Relaxed structures from a DFT study of Cl at the Σ9 (111)/(-1-15)[1-10] asymmetric tilt grain boundary in fcc Cu

They can include metastable forms and reference structures, such as a clean host or a free molecule. Learned potentials proposed many of the starting structures, and made any amorphous part.

A slab (1 Cl and 216 Cu atoms), relaxed in r2SCAN with the first 36 atoms held:
217
Lattice="7.5851 0 0 0 13.1378 0 0 0 36.36" pbc="T T F"
Cu 0.634 2.524 16.839
Cu 3.162 2.524 16.839
Cu 5.69 2.524 16.839
Cu 1.898 9.424 17.022
Cu 4.426 9.424 17.022
Cu 6.955 9.424 17.022
Cu 0.634 4.901 17.358
Cu 3.162 4.901 17.358
Cu 5.69 4.901 17.358
Cu 0.634 11.555 17.568
Cu 3.162 11.555 17.568
Cu 5.69 11.555 17.568
Cu 1.898 0.599 17.704
Cu 4.426 0.599 17.704
Cu 6.955 0.599 17.704
Cu 0.634 7.413 17.713
Cu 3.162 7.413 17.713
Cu 5.69 7.413 17.713
Cu 1.898 3.541 19.184
Cu 4.426 3.541 19.184
Cu 6.955 3.541 19.184
Cu 0.634 10.026 19.457
Cu 3.162 10.026 19.457
Cu 5.69 10.026 19.457
Cu 0.634 1.389 19.61
Cu 3.162 1.389 19.61
Cu 5.69 1.389 19.61
Cu 0.634 5.734 19.612
Cu 3.162 5.734 19.612
Cu 5.69 5.734 19.612
Cu 1.898 12.249 19.642
Cu 4.426 12.249 19.642
Cu 6.955 12.249 19.642
Cu 1.898 7.91 19.709
Cu 4.426 7.91 19.709
Cu 6.955 7.91 19.709
Cl 0.661 11.77 4.541
Cu 1.967 11.932 6.347
Cu 6.928 11.93 6.343
Cu 0.652 5.745 6.54
Cu 3.18 5.743 6.541
Cu 5.707 5.743 6.541
Cu 4.447 11.889 6.475
Cu 1.913 7.949 6.819
Cu 6.97 7.949 6.819
Cu 4.441 7.954 6.817
Cu 4.448 1.235 7.046
Cu 1.924 1.284 7.059
Cu 6.971 1.284 7.059
Cu 1.914 3.784 7.618
Cu 4.443 3.772 7.611
Cu 6.972 3.785 7.617
Cu 0.654 10.089 7.616
Cu 3.177 10.081 7.594
Cu 5.717 10.082 7.593
Cu 0.653 12.677 8.344
Cu 3.152 12.672 8.347
Cu 5.74 12.671 8.346
Cu 4.444 6.169 8.55
Cu 1.916 6.17 8.552
Cu 6.973 6.17 8.551
Cu 0.652 2.048 9.012
Cu 3.186 2.046 9.011
Cu 5.702 2.046 9.01
Cu 1.919 8.563 9.158
Cu 4.446 8.566 9.159
Cu 6.973 8.563 9.158
Cu 1.912 10.971 9.69
Cu 4.442 10.973 9.699
Cu 6.974 10.971 9.691
Cu 0.649 4.42 9.778
Cu 3.178 4.417 9.775
Cu 5.705 4.418 9.775
Cu 1.913 0.302 10.411
Cu 4.442 0.294 10.391
Cu 6.971 0.302 10.411
Cu 0.65 6.892 10.579
Cu 3.178 6.892 10.576
Cu 5.707 6.892 10.576
Cu 1.911 2.71 11.108
Cu 4.439 2.709 11.111
Cu 6.966 2.71 11.108
Cu 0.648 9.301 11.191
Cu 3.175 9.302 11.187
Cu 5.706 9.302 11.187
Cu 3.17 11.713 11.75
Cu 5.702 11.712 11.749
Cu 1.909 5.149 11.833
Cu 4.436 5.149 11.831
Cu 6.964 5.149 11.833
Cu 0.644 11.71 11.752
Cu 0.643 1.029 12.498
Cu 3.174 1.029 12.497
Cu 5.697 1.029 12.497
Cu 1.909 7.623 12.662
Cu 4.436 7.624 12.658
Cu 6.965 7.623 12.662
Cu 0.641 3.449 13.178
Cu 3.17 3.45 13.18
Cu 5.697 3.45 13.18
Cu 1.906 10.014 13.238
Cu 4.433 10.015 13.233
Cu 6.961 10.014 13.238
Cu 1.902 12.436 13.774
Cu 4.431 12.435 13.768
Cu 6.959 12.436 13.774
Cu 0.639 5.854 13.872
Cu 3.169 5.854 13.871
Cu 5.696 5.854 13.87
Cu 1.905 1.809 14.587
Cu 4.432 1.81 14.592
Cu 6.959 1.809 14.587
Cu 0.64 8.386 14.812
Cu 3.169 8.386 14.811
Cu 5.696 8.386 14.811
Cu 1.9 4.139 15.291
Cu 4.43 4.14 15.292
Cu 6.958 4.138 15.292
Cu 0.633 10.788 15.26
Cu 3.164 10.787 15.26
Cu 5.688 10.787 15.26
Cu 0.638 0.061 15.727
Cu 3.167 0.059 15.725
Cu 5.694 0.059 15.725
Cu 1.901 6.533 15.861
Cu 4.429 6.533 15.862
Cu 6.957 6.533 15.861
Cu 0.64 2.892 21.512
Cu 3.169 2.892 21.511
Cu 5.697 2.892 21.511
Cu 1.904 0.659 21.646
Cu 4.432 0.659 21.645
Cu 6.961 0.659 21.645
Cu 1.904 5.022 21.62
Cu 4.432 5.022 21.621
Cu 6.961 5.022 21.62
Cu 1.905 9.426 21.642
Cu 4.434 9.426 21.642
Cu 6.962 9.426 21.643
Cu 0.64 7.206 21.716
Cu 3.168 7.206 21.716
Cu 5.696 7.206 21.716
Cu 0.64 11.58 21.663
Cu 3.168 11.58 21.663
Cu 5.697 11.58 21.663
Cu 1.913 2.145 23.638
Cu 4.442 2.145 23.637
Cu 6.97 2.145 23.638
Cu 0.647 4.311 23.671
Cu 3.176 4.311 23.671
Cu 5.704 4.311 23.671
Cu 1.911 6.49 23.738
Cu 4.439 6.49 23.739
Cu 6.967 6.49 23.738
Cu 0.648 8.695 23.723
Cu 3.177 8.695 23.723
Cu 5.705 8.695 23.723
Cu 1.912 10.88 23.722
Cu 4.44 10.88 23.722
Cu 6.969 10.88 23.722
Cu 0.648 13.075 23.698
Cu 3.176 13.075 23.698
Cu 5.705 13.074 23.698
Cu 0.647 1.409 25.727
Cu 3.176 1.409 25.727
Cu 5.704 1.408 25.727
Cu 1.911 3.59 25.739
Cu 4.44 3.59 25.738
Cu 6.968 3.59 25.739
Cu 0.647 5.769 25.782
Cu 3.175 5.769 25.782
Cu 5.704 5.769 25.782
Cu 1.911 7.963 25.786
Cu 4.44 7.963 25.787
Cu 6.968 7.963 25.786
Cu 0.647 10.155 25.783
Cu 3.175 10.155 25.783
Cu 5.703 10.155 25.783
Cu 1.911 12.35 25.768
Cu 4.439 12.35 25.767
Cu 6.967 12.35 25.768
Cu 1.921 0.684 27.8
Cu 4.45 0.684 27.801
Cu 6.978 0.683 27.8
Cu 0.656 2.868 27.799
Cu 3.185 2.868 27.799
Cu 5.713 2.868 27.799
Cu 6.977 5.05 27.828
Cu 1.92 5.05 27.828
Cu 4.449 5.05 27.828
Cu 0.657 7.241 27.841
Cu 3.185 7.241 27.841
Cu 5.714 7.241 27.841
Cu 1.92 9.432 27.84
Cu 4.449 9.432 27.84
Cu 6.977 9.432 27.84
Cu 0.656 11.625 27.827
Cu 3.185 11.625 27.827
Cu 5.713 11.625 27.827
Cu 1.925 2.141 29.846
Cu 4.453 2.141 29.845
Cu 6.982 2.141 29.846
Cu 0.66 4.323 29.863
Cu 3.188 4.323 29.863
Cu 5.717 4.323 29.863
Cu 1.925 6.513 29.88
Cu 4.453 6.513 29.88
Cu 6.982 6.513 29.88
Cu 0.66 8.706 29.882
Cu 3.189 8.706 29.883
Cu 5.717 8.706 29.882
Cu 1.925 10.901 29.872
Cu 4.453 10.9 29.872
Cu 6.982 10.901 29.872
Cu 0.661 13.094 29.85
Cu 3.19 13.094 29.851
Cu 5.718 13.094 29.851

A slab (1 Cl and 216 Cu atoms), relaxed in r2SCAN with the first 36 atoms held:
217
Lattice="7.5851 0 0 0 13.1378 0 0 0 36.36" pbc="T T F"
Cu 0.634 2.524 16.839
Cu 3.162 2.524 16.839
Cu 5.69 2.524 16.839
Cu 1.898 9.424 17.022
Cu 4.426 9.424 17.022
Cu 6.955 9.424 17.022
Cu 0.634 4.901 17.358
Cu 3.162 4.901 17.358
Cu 5.69 4.901 17.358
Cu 0.634 11.555 17.568
Cu 3.162 11.555 17.568
Cu 5.69 11.555 17.568
Cu 1.898 0.599 17.704
Cu 4.426 0.599 17.704
Cu 6.955 0.599 17.704
Cu 0.634 7.413 17.713
Cu 3.162 7.413 17.713
Cu 5.69 7.413 17.713
Cu 1.898 3.541 19.184
Cu 4.426 3.541 19.184
Cu 6.955 3.541 19.184
Cu 0.634 10.026 19.457
Cu 3.162 10.026 19.457
Cu 5.69 10.026 19.457
Cu 0.634 1.389 19.61
Cu 3.162 1.389 19.61
Cu 5.69 1.389 19.61
Cu 0.634 5.734 19.612
Cu 3.162 5.734 19.612
Cu 5.69 5.734 19.612
Cu 1.898 12.249 19.642
Cu 4.426 12.249 19.642
Cu 6.955 12.249 19.642
Cu 1.898 7.91 19.709
Cu 4.426 7.91 19.709
Cu 6.955 7.91 19.709
Cl 0.655 0.098 5.005
Cu 1.953 11.88 6.42
Cu 6.939 11.882 6.421
Cu 0.651 5.743 6.536
Cu 3.179 5.74 6.537
Cu 5.707 5.74 6.537
Cu 4.446 11.884 6.511
Cu 1.911 7.945 6.813
Cu 4.44 7.947 6.815
Cu 6.97 7.945 6.813
Cu 1.933 1.292 7.011
Cu 6.958 1.292 7.013
Cu 4.446 1.23 7.052
Cu 1.912 3.785 7.615
Cu 4.443 3.769 7.607
Cu 6.973 3.785 7.614
Cu 0.653 10.073 7.601
Cu 3.167 10.072 7.586
Cu 5.724 10.072 7.585
Cu 0.652 12.681 8.409
Cu 3.159 12.691 8.386
Cu 5.729 12.691 8.386
Cu 1.916 6.166 8.548
Cu 4.444 6.166 8.547
Cu 6.972 6.167 8.549
Cu 0.651 2.038 8.998
Cu 3.168 2.042 8.993
Cu 5.718 2.043 8.993
Cu 1.918 8.552 9.162
Cu 4.446 8.566 9.154
Cu 6.974 8.552 9.162
Cu 1.915 10.961 9.697
Cu 4.441 10.969 9.703
Cu 6.968 10.961 9.697
Cu 0.648 4.416 9.777
Cu 3.178 4.414 9.773
Cu 5.703 4.415 9.774
Cu 1.915 0.307 10.43
Cu 4.441 0.301 10.416
Cu 6.966 0.307 10.43
Cu 0.649 6.885 10.579
Cu 3.18 6.885 10.576
Cu 5.704 6.885 10.576
Cu 1.908 2.712 11.111
Cu 4.438 2.704 11.094
Cu 6.967 2.712 11.111
Cu 0.647 9.298 11.188
Cu 3.175 9.297 11.188
Cu 5.705 9.297 11.188
Cu 1.909 5.146 11.832
Cu 4.436 5.144 11.834
Cu 6.963 5.145 11.832
Cu 0.642 11.708 11.755
Cu 3.169 11.709 11.755
Cu 5.7 11.709 11.754
Cu 0.642 1.032 12.507
Cu 3.173 1.033 12.508
Cu 5.697 1.033 12.508
Cu 1.908 7.621 12.659
Cu 4.436 7.623 12.656
Cu 6.966 7.621 12.66
Cu 3.171 3.448 13.18
Cu 5.695 3.448 13.179
Cu 0.641 3.451 13.183
Cu 1.904 10.011 13.238
Cu 4.432 10.014 13.233
Cu 6.961 10.011 13.238
Cu 1.901 12.434 13.777
Cu 4.43 12.435 13.772
Cu 6.959 12.434 13.777
Cu 0.639 5.853 13.87
Cu 3.168 5.854 13.87
Cu 5.696 5.855 13.869
Cu 1.903 1.811 14.593
Cu 4.432 1.811 14.596
Cu 6.96 1.811 14.593
Cu 0.64 8.384 14.812
Cu 3.169 8.385 14.81
Cu 5.696 8.385 14.809
Cu 1.902 4.14 15.291
Cu 4.43 4.141 15.293
Cu 6.956 4.14 15.292
Cu 0.632 10.786 15.261
Cu 3.162 10.786 15.259
Cu 5.688 10.786 15.26
Cu 0.638 0.06 15.728
Cu 3.166 0.059 15.726
Cu 5.694 0.059 15.726
Cu 1.9 6.533 15.861
Cu 4.429 6.532 15.862
Cu 6.957 6.532 15.861
Cu 0.639 2.89 21.513
Cu 3.167 2.891 21.511
Cu 5.696 2.891 21.511
Cu 1.903 0.658 21.645
Cu 4.431 0.657 21.645
Cu 6.96 0.658 21.645
Cu 1.903 5.02 21.62
Cu 4.431 5.02 21.62
Cu 6.96 5.021 21.62
Cu 1.904 9.424 21.642
Cu 4.433 9.424 21.643
Cu 6.961 9.425 21.642
Cu 0.639 7.205 21.716
Cu 3.167 7.205 21.716
Cu 5.695 7.205 21.716
Cu 0.639 11.578 21.663
Cu 3.167 11.578 21.662
Cu 5.696 11.578 21.662
Cu 1.912 2.142 23.638
Cu 4.44 2.143 23.637
Cu 6.968 2.142 23.638
Cu 0.646 4.308 23.671
Cu 3.174 4.308 23.671
Cu 5.703 4.308 23.67
Cu 1.909 6.487 23.739
Cu 4.438 6.487 23.738
Cu 6.966 6.487 23.738
Cu 0.647 8.692 23.722
Cu 3.175 8.692 23.722
Cu 5.704 8.692 23.722
Cu 1.911 10.877 23.722
Cu 4.439 10.877 23.722
Cu 6.967 10.877 23.722
Cu 0.647 13.072 23.698
Cu 3.175 13.072 23.698
Cu 5.704 13.072 23.698
Cu 0.646 1.405 25.727
Cu 3.174 1.405 25.727
Cu 5.702 1.404 25.727
Cu 1.91 3.586 25.738
Cu 4.438 3.586 25.738
Cu 6.966 3.586 25.738
Cu 0.646 5.765 25.782
Cu 3.174 5.765 25.782
Cu 5.702 5.765 25.782
Cu 1.91 7.96 25.786
Cu 4.439 7.959 25.786
Cu 6.967 7.959 25.786
Cu 0.645 10.151 25.783
Cu 3.174 10.151 25.783
Cu 5.702 10.151 25.783
Cu 1.909 12.346 25.767
Cu 4.438 12.346 25.767
Cu 6.966 12.346 25.767
Cu 1.92 0.679 27.8
Cu 4.448 0.679 27.8
Cu 6.976 0.679 27.8
Cu 0.654 2.864 27.799
Cu 3.183 2.864 27.799
Cu 5.711 2.864 27.799
Cu 1.919 5.045 27.828
Cu 4.447 5.046 27.828
Cu 6.976 5.045 27.828
Cu 0.655 7.236 27.841
Cu 3.184 7.236 27.841
Cu 5.712 7.236 27.841
Cu 1.919 9.428 27.84
Cu 4.447 9.428 27.84
Cu 6.975 9.428 27.84
Cu 0.655 11.621 27.826
Cu 3.183 11.621 27.826
Cu 5.711 11.621 27.826
Cu 1.923 2.136 29.845
Cu 4.452 2.136 29.845
Cu 6.98 2.136 29.845
Cu 0.66 13.089 29.85
Cu 0.658 4.319 29.863
Cu 3.187 4.318 29.863
Cu 5.715 4.319 29.863
Cu 1.923 6.508 29.88
Cu 4.452 6.508 29.88
Cu 6.98 6.508 29.88
Cu 0.659 8.701 29.882
Cu 3.187 8.701 29.883
Cu 5.715 8.701 29.882
Cu 1.923 10.896 29.872
Cu 4.451 10.896 29.872
Cu 6.979 10.896 29.871
Cu 3.188 13.089 29.85
Cu 5.716 13.089 29.851

A slab (1 Cl and 216 Cu atoms), relaxed in r2SCAN with the first 36 atoms held:
217
Lattice="7.5851 0 0 0 13.1378 0 0 0 36.36" pbc="T T F"
Cu 0.634 2.524 16.839
Cu 3.162 2.524 16.839
Cu 5.69 2.524 16.839
Cu 1.898 9.424 17.022
Cu 4.426 9.424 17.022
Cu 6.955 9.424 17.022
Cu 0.634 4.901 17.358
Cu 3.162 4.901 17.358
Cu 5.69 4.901 17.358
Cu 0.634 11.555 17.568
Cu 3.162 11.555 17.568
Cu 5.69 11.555 17.568
Cu 1.898 0.599 17.704
Cu 4.426 0.599 17.704
Cu 6.955 0.599 17.704
Cu 0.634 7.413 17.713
Cu 3.162 7.413 17.713
Cu 5.69 7.413 17.713
Cu 1.898 3.541 19.184
Cu 4.426 3.541 19.184
Cu 6.955 3.541 19.184
Cu 0.634 10.026 19.457
Cu 3.162 10.026 19.457
Cu 5.69 10.026 19.457
Cu 0.634 1.389 19.61
Cu 3.162 1.389 19.61
Cu 5.69 1.389 19.61
Cu 0.634 5.734 19.612
Cu 3.162 5.734 19.612
Cu 5.69 5.734 19.612
Cu 1.898 12.249 19.642
Cu 4.426 12.249 19.642
Cu 6.955 12.249 19.642
Cu 1.898 7.91 19.709
Cu 4.426 7.91 19.709
Cu 6.955 7.91 19.709
Cl 1.914 6.543 4.759
Cu 0.595 5.695 6.457
Cu 3.234 5.694 6.457
Cu 1.916 11.906 6.495
Cu 4.445 11.913 6.497
Cu 6.973 11.913 6.497
Cu 5.707 5.719 6.552
Cu 1.911 8.006 6.726
Cu 4.466 7.954 6.831
Cu 6.942 7.955 6.831
Cu 1.918 1.251 7.055
Cu 4.446 1.258 7.054
Cu 6.975 1.257 7.054
Cu 1.915 3.764 7.639
Cu 4.433 3.774 7.62
Cu 6.981 3.774 7.62
Cu 0.648 10.067 7.576
Cu 3.185 10.067 7.577
Cu 5.709 10.076 7.588
Cu 0.652 12.699 8.401
Cu 3.18 12.699 8.401
Cu 5.709 12.706 8.401
Cu 1.915 6.16 8.502
Cu 4.415 6.157 8.526
Cu 6.999 6.157 8.526
Cu 0.65 2.043 9.023
Cu 3.18 2.044 9.024
Cu 5.708 2.061 9.015
Cu 1.917 8.539 9.097
Cu 4.442 8.556 9.155
Cu 6.978 8.556 9.155
Cu 1.913 10.959 9.693
Cu 4.442 10.966 9.695
Cu 6.97 10.966 9.696
Cu 0.652 4.421 9.775
Cu 3.173 4.42 9.776
Cu 5.705 4.426 9.783
Cu 1.913 0.303 10.435
Cu 4.443 0.308 10.434
Cu 6.968 0.308 10.434
Cu 0.655 6.885 10.565
Cu 3.172 6.885 10.564
Cu 5.706 6.877 10.553
Cu 1.91 2.715 11.12
Cu 4.438 2.717 11.12
Cu 6.968 2.717 11.12
Cu 0.655 9.292 11.171
Cu 3.167 9.292 11.17
Cu 5.704 9.293 11.176
Cu 1.908 5.149 11.833
Cu 4.433 5.152 11.83
Cu 6.967 5.152 11.83
Cu 0.642 11.703 11.756
Cu 3.172 11.704 11.755
Cu 5.699 11.706 11.758
Cu 0.643 1.031 12.513
Cu 3.171 1.031 12.513
Cu 5.699 1.035 12.511
Cu 4.438 7.62 12.648
Cu 6.962 7.62 12.648
Cu 1.908 7.619 12.653
Cu 0.641 3.453 13.189
Cu 3.169 3.453 13.19
Cu 5.698 3.456 13.185
Cu 1.904 10.008 13.229
Cu 4.431 10.007 13.226
Cu 6.961 10.007 13.226
Cu 1.902 12.43 13.775
Cu 4.43 12.431 13.775
Cu 6.958 12.432 13.775
Cu 0.639 5.858 13.872
Cu 3.168 5.857 13.872
Cu 5.696 5.858 13.867
Cu 1.903 1.811 14.598
Cu 4.433 1.812 14.597
Cu 6.96 1.812 14.597
Cu 0.639 8.383 14.803
Cu 3.169 8.383 14.804
Cu 5.697 8.384 14.809
Cu 1.901 4.142 15.296
Cu 4.43 4.143 15.295
Cu 6.957 4.142 15.295
Cu 0.631 10.782 15.257
Cu 3.162 10.783 15.256
Cu 5.689 10.783 15.255
Cu 0.637 0.057 15.726
Cu 3.166 0.057 15.726
Cu 5.694 0.057 15.727
Cu 1.901 6.535 15.862
Cu 4.429 6.535 15.86
Cu 6.957 6.534 15.86
Cu 0.64 2.891 21.511
Cu 3.168 2.891 21.511
Cu 5.697 2.891 21.511
Cu 1.904 0.657 21.645
Cu 4.432 0.657 21.646
Cu 6.96 0.658 21.646
Cu 1.903 5.021 21.621
Cu 4.431 5.021 21.62
Cu 6.96 5.021 21.62
Cu 1.905 9.425 21.643
Cu 4.433 9.425 21.643
Cu 6.962 9.425 21.642
Cu 0.639 7.206 21.716
Cu 3.167 7.206 21.716
Cu 5.696 7.206 21.715
Cu 0.64 11.578 21.663
Cu 3.168 11.578 21.663
Cu 5.697 11.578 21.663
Cu 1.912 2.143 23.637
Cu 4.44 2.143 23.637
Cu 6.969 2.143 23.637
Cu 0.647 4.309 23.671
Cu 3.175 4.309 23.671
Cu 5.703 4.309 23.67
Cu 1.91 6.488 23.738
Cu 4.439 6.488 23.738
Cu 6.967 6.488 23.738
Cu 0.647 8.693 23.723
Cu 3.176 8.693 23.723
Cu 5.704 8.693 23.722
Cu 1.911 10.878 23.722
Cu 4.439 10.878 23.722
Cu 6.968 10.878 23.722
Cu 0.647 13.072 23.698
Cu 3.175 13.072 23.698
Cu 5.704 13.072 23.699
Cu 0.646 1.405 25.727
Cu 3.174 1.405 25.727
Cu 5.703 1.405 25.727
Cu 1.91 3.587 25.738
Cu 4.439 3.587 25.738
Cu 6.967 3.587 25.738
Cu 0.646 5.766 25.781
Cu 3.174 5.766 25.782
Cu 5.703 5.766 25.781
Cu 1.911 7.961 25.786
Cu 4.439 7.961 25.786
Cu 6.967 7.96 25.786
Cu 0.646 10.153 25.784
Cu 3.174 10.153 25.784
Cu 5.702 10.153 25.783
Cu 1.91 12.347 25.768
Cu 4.438 12.347 25.768
Cu 6.966 12.347 25.768
Cu 1.92 0.68 27.801
Cu 4.449 0.68 27.801
Cu 6.977 0.68 27.801
Cu 0.655 2.864 27.799
Cu 3.183 2.864 27.799
Cu 5.712 2.865 27.799
Cu 1.919 5.046 27.828
Cu 4.448 5.047 27.828
Cu 6.976 5.047 27.828
Cu 0.656 7.237 27.841
Cu 3.184 7.238 27.841
Cu 5.712 7.237 27.841
Cu 1.919 9.429 27.841
Cu 4.448 9.429 27.84
Cu 6.976 9.429 27.84
Cu 0.655 11.622 27.827
Cu 3.184 11.622 27.828
Cu 5.712 11.622 27.827
Cu 1.924 2.137 29.845
Cu 4.452 2.137 29.846
Cu 6.98 2.137 29.846
Cu 0.659 4.32 29.863
Cu 3.187 4.319 29.863
Cu 5.715 4.319 29.863
Cu 1.924 6.509 29.879
Cu 4.452 6.509 29.879
Cu 6.98 6.509 29.879
Cu 0.659 8.702 29.882
Cu 3.188 8.702 29.883
Cu 5.716 8.702 29.882
Cu 1.923 10.897 29.873
Cu 4.452 10.897 29.872
Cu 6.98 10.897 29.872
Cu 0.66 13.09 29.852
Cu 3.188 13.09 29.852
Cu 5.717 13.09 29.852

A slab (1 Cl and 215 Cu atoms), relaxed in r2SCAN with the first 36 atoms held:
216
Lattice="7.5851 0 0 0 13.1378 0 0 0 36.36" pbc="T T F"
Cu 0.634 2.524 16.839
Cu 3.162 2.524 16.839
Cu 5.69 2.524 16.839
Cu 1.898 9.424 17.022
Cu 4.426 9.424 17.022
Cu 6.955 9.424 17.022
Cu 0.634 4.901 17.358
Cu 3.162 4.901 17.358
Cu 5.69 4.901 17.358
Cu 0.634 11.555 17.568
Cu 3.162 11.555 17.568
Cu 5.69 11.555 17.568
Cu 1.898 0.599 17.704
Cu 4.426 0.599 17.704
Cu 6.955 0.599 17.704
Cu 0.634 7.413 17.713
Cu 3.162 7.413 17.713
Cu 5.69 7.413 17.713
Cu 1.898 3.541 19.184
Cu 4.426 3.541 19.184
Cu 6.955 3.541 19.184
Cu 0.634 10.026 19.457
Cu 3.162 10.026 19.457
Cu 5.69 10.026 19.457
Cu 0.634 1.389 19.61
Cu 3.162 1.389 19.61
Cu 5.69 1.389 19.61
Cu 0.634 5.734 19.612
Cu 3.162 5.734 19.612
Cu 5.69 5.734 19.612
Cu 1.898 12.249 19.642
Cu 4.426 12.249 19.642
Cu 6.955 12.249 19.642
Cu 1.898 7.91 19.709
Cu 4.426 7.91 19.709
Cu 6.955 7.91 19.709
Cl 3.18 0.137 5.023
Cu 1.882 11.883 6.424
Cu 4.479 11.882 6.423
Cu 0.65 5.741 6.537
Cu 3.179 5.744 6.536
Cu 5.707 5.741 6.537
Cu 6.973 11.886 6.511
Cu 1.913 7.946 6.812
Cu 4.439 7.946 6.812
Cu 6.968 7.948 6.814
Cu 1.9 1.294 7.008
Cu 4.463 1.294 7.008
Cu 6.974 1.231 7.052
Cu 1.916 3.787 7.615
Cu 4.44 3.787 7.616
Cu 6.971 3.77 7.606
Cu 0.667 10.073 7.584
Cu 3.182 10.073 7.599
Cu 5.695 10.072 7.584
Cu 0.672 12.692 8.386
Cu 3.18 12.682 8.411
Cu 5.688 12.693 8.386
Cu 1.915 6.168 8.548
Cu 4.444 6.168 8.548
Cu 6.971 6.167 8.547
Cu 0.662 2.044 8.992
Cu 3.179 2.038 8.997
Cu 5.696 2.043 8.992
Cu 1.917 8.553 9.162
Cu 4.446 8.553 9.161
Cu 6.974 8.568 9.153
Cu 1.911 10.961 9.696
Cu 4.443 10.961 9.696
Cu 6.969 10.969 9.702
Cu 0.646 4.416 9.774
Cu 3.177 4.417 9.777
Cu 5.707 4.415 9.773
Cu 1.909 0.308 10.43
Cu 4.443 0.308 10.43
Cu 6.969 0.302 10.417
Cu 0.647 6.886 10.576
Cu 3.178 6.886 10.579
Cu 5.709 6.886 10.576
Cu 1.91 2.712 11.11
Cu 4.436 2.713 11.11
Cu 6.966 2.705 11.094
Cu 0.647 9.298 11.188
Cu 3.175 9.299 11.187
Cu 5.703 9.298 11.188
Cu 1.906 5.146 11.832
Cu 4.438 5.147 11.832
Cu 6.964 5.145 11.834
Cu 0.644 11.709 11.754
Cu 3.17 11.708 11.755
Cu 5.698 11.71 11.754
Cu 0.64 1.033 12.507
Cu 3.171 1.032 12.506
Cu 5.701 1.034 12.507
Cu 1.909 7.621 12.659
Cu 4.436 7.622 12.659
Cu 6.964 7.623 12.656
Cu 0.638 3.449 13.179
Cu 5.7 3.448 13.18
Cu 3.169 3.452 13.183
Cu 1.905 10.012 13.237
Cu 4.432 10.012 13.238
Cu 6.961 10.014 13.233
Cu 1.902 12.435 13.776
Cu 4.429 12.434 13.776
Cu 6.958 12.435 13.772
Cu 0.639 5.856 13.869
Cu 3.167 5.854 13.87
Cu 5.696 5.854 13.87
Cu 1.903 1.811 14.592
Cu 4.432 1.811 14.592
Cu 6.961 1.811 14.596
Cu 0.639 8.385 14.808
Cu 3.168 8.385 14.812
Cu 5.697 8.385 14.809
Cu 1.899 4.14 15.291
Cu 4.43 4.141 15.291
Cu 6.958 4.141 15.294
Cu 0.631 10.786 15.259
Cu 3.16 10.787 15.261
Cu 5.69 10.786 15.26
Cu 0.637 0.059 15.726
Cu 3.166 0.06 15.728
Cu 5.694 0.059 15.726
Cu 1.9 6.533 15.861
Cu 4.428 6.533 15.861
Cu 6.957 6.533 15.862
Cu 0.64 2.892 21.51
Cu 3.167 2.891 21.512
Cu 5.695 2.891 21.509
Cu 1.903 0.658 21.645
Cu 4.431 0.658 21.642
Cu 6.96 0.658 21.642
Cu 1.903 5.021 21.621
Cu 4.43 5.021 21.62
Cu 6.96 5.02 21.619
Cu 1.905 9.423 21.643
Cu 4.432 9.423 21.644
Cu 6.962 9.422 21.644
Cu 0.639 7.204 21.718
Cu 3.167 7.204 21.717
Cu 5.696 7.203 21.717
Cu 0.639 11.576 21.661
Cu 3.167 11.577 21.662
Cu 5.696 11.575 21.66
Cu 1.911 2.143 23.637
Cu 4.439 2.142 23.635
Cu 6.968 2.142 23.633
Cu 0.646 4.31 23.671
Cu 3.173 4.309 23.672
Cu 5.702 4.308 23.668
Cu 1.909 6.488 23.745
Cu 4.436 6.485 23.742
Cu 6.966 6.484 23.742
Cu 0.646 8.689 23.726
Cu 3.173 8.69 23.726
Cu 5.702 8.688 23.724
Cu 1.91 10.876 23.719
Cu 4.438 10.875 23.721
Cu 6.966 10.875 23.721
Cu 0.646 13.071 23.695
Cu 3.175 13.072 23.695
Cu 5.703 13.07 23.69
Cu 0.645 1.406 25.723
Cu 3.175 1.407 25.722
Cu 5.703 1.404 25.718
Cu 1.91 3.591 25.737
Cu 4.437 3.588 25.734
Cu 6.967 3.587 25.734
Cu 0.65 5.767 25.791
Cu 3.17 5.766 25.792
Cu 5.703 5.761 25.782
Cu 1.91 7.957 25.799
Cu 4.435 7.956 25.788
Cu 6.971 7.956 25.788
Cu 5.703 10.149 25.78
Cu 0.648 10.152 25.781
Cu 3.172 10.152 25.781
Cu 1.909 12.348 25.761
Cu 4.439 12.347 25.761
Cu 6.965 12.347 25.761
Cu 1.919 0.68 27.794
Cu 4.447 0.681 27.793
Cu 6.975 0.681 27.794
Cu 0.657 2.865 27.789
Cu 3.179 2.865 27.79
Cu 5.711 2.865 27.788
Cu 4.438 5.05 27.826
Cu 6.984 5.05 27.826
Cu 5.712 7.239 27.83
Cu 1.919 9.419 27.84
Cu 4.447 9.425 27.83
Cu 6.975 9.425 27.831
Cu 0.655 11.623 27.818
Cu 3.181 11.622 27.818
Cu 5.711 11.62 27.821
Cu 1.919 5.067 27.862
Cu 0.674 7.226 27.878
Cu 3.164 7.225 27.878
Cu 1.922 2.134 29.84
Cu 4.454 2.127 29.841
Cu 6.975 2.126 29.84
Cu 0.642 4.293 29.831
Cu 3.199 4.293 29.831
Cu 4.464 6.508 29.849
Cu 6.963 6.507 29.85
Cu 0.659 13.088 29.843
Cu 3.185 13.088 29.843
Cu 5.714 13.088 29.846
Cu 5.713 4.316 29.858
Cu 0.644 8.729 29.852
Cu 3.198 8.729 29.851
Cu 5.713 8.701 29.877
Cu 1.921 10.9 29.866
Cu 4.454 10.903 29.868
Cu 6.974 10.904 29.869
